Relaxed point defects in ScNiP (Pnma)

Each is one defect in a periodic cell, named by the atoms that it adds and removes. Nearby atoms may have rearranged, and its site needn't be the most stable one. Unless it was free, the lattice is the bulk crystal's, which may come from another functional.

One interstitial O atom (Ni24OP24Sc24), relaxed in PBEsol with the lattice free:
73
Lattice="6.2963 0 7.0255 6.293 0 -7.0225 0 11.1106 0" pbc="T T T"
Sc 6.416 0.971 -5.777
Sc 6.416 8.284 -5.777
Sc 6.427 4.628 -5.743
P 7.53 10.183 -4.469
P 7.757 2.778 -4.353
P 7.757 6.477 -4.353
Ni 5.401 2.787 -3.954
Ni 5.401 6.469 -3.954
Ni 5.349 10.183 -3.956
Ni 7.102 0.937 -3.13
Ni 7.176 4.628 -3.106
Ni 7.102 8.318 -3.13
P 4.809 0.938 -2.681
P 4.829 4.628 -2.694
P 4.809 8.318 -2.681
Sc 3.014 2.789 -2.236
Sc 9.322 2.77 -2.233
Sc 3.014 6.467 -2.236
Sc 9.322 6.485 -2.233
Sc 3.02 10.183 -2.236
Sc 9.422 10.183 -2.074
Sc 6.167 2.782 -1.313
Sc 6.167 6.474 -1.313
Sc 6.182 10.183 -1.335
P 1.685 0.943 -0.868
P 7.98 4.628 -0.859
P 1.685 8.313 -0.868
P 7.977 0.93 -0.849
P 1.687 4.628 -0.847
P 7.977 8.325 -0.849
Ni 4.03 0.94 -0.439
Ni 10.333 0.947 -0.414
Ni 4.028 4.628 -0.441
Ni 10.319 4.628 -0.447
Ni 4.03 8.316 -0.439
Ni 10.333 8.309 -0.414
Ni 2.21 10.183 0.318
Ni 2.269 2.779 0.413
Ni 8.562 2.782 0.405
Ni 2.269 6.477 0.413
Ni 8.562 6.473 0.405
Ni 8.538 10.183 0.441
P 4.62 2.783 0.811
P 10.905 2.796 0.821
P 4.62 6.473 0.811
P 10.905 6.46 0.821
P 4.631 10.183 0.755
P 10.903 10.183 0.815
Sc 6.423 0.922 1.28
Sc 6.428 4.628 1.27
Sc 6.423 8.334 1.28
Sc 3.292 0.932 2.213
Sc 9.571 0.936 2.203
Sc 3.278 4.628 2.202
Sc 9.569 4.628 2.203
Sc 3.292 8.323 2.213
Sc 9.571 8.319 2.203
P 7.762 2.782 2.656
P 7.762 6.474 2.656
P 7.784 10.183 2.662
O 2.879 10.183 3.011
Ni 5.42 2.792 3.058
Ni 5.42 6.464 3.058
Ni 5.551 10.183 3.088
Ni 7.206 0.942 3.92
Ni 7.177 4.628 3.916
Ni 7.206 8.314 3.92
P 4.881 0.949 4.338
P 4.83 4.628 4.326
P 4.881 8.307 4.338
Sc 6.174 2.793 5.711
Sc 6.174 6.463 5.711
Sc 6.19 10.183 5.711
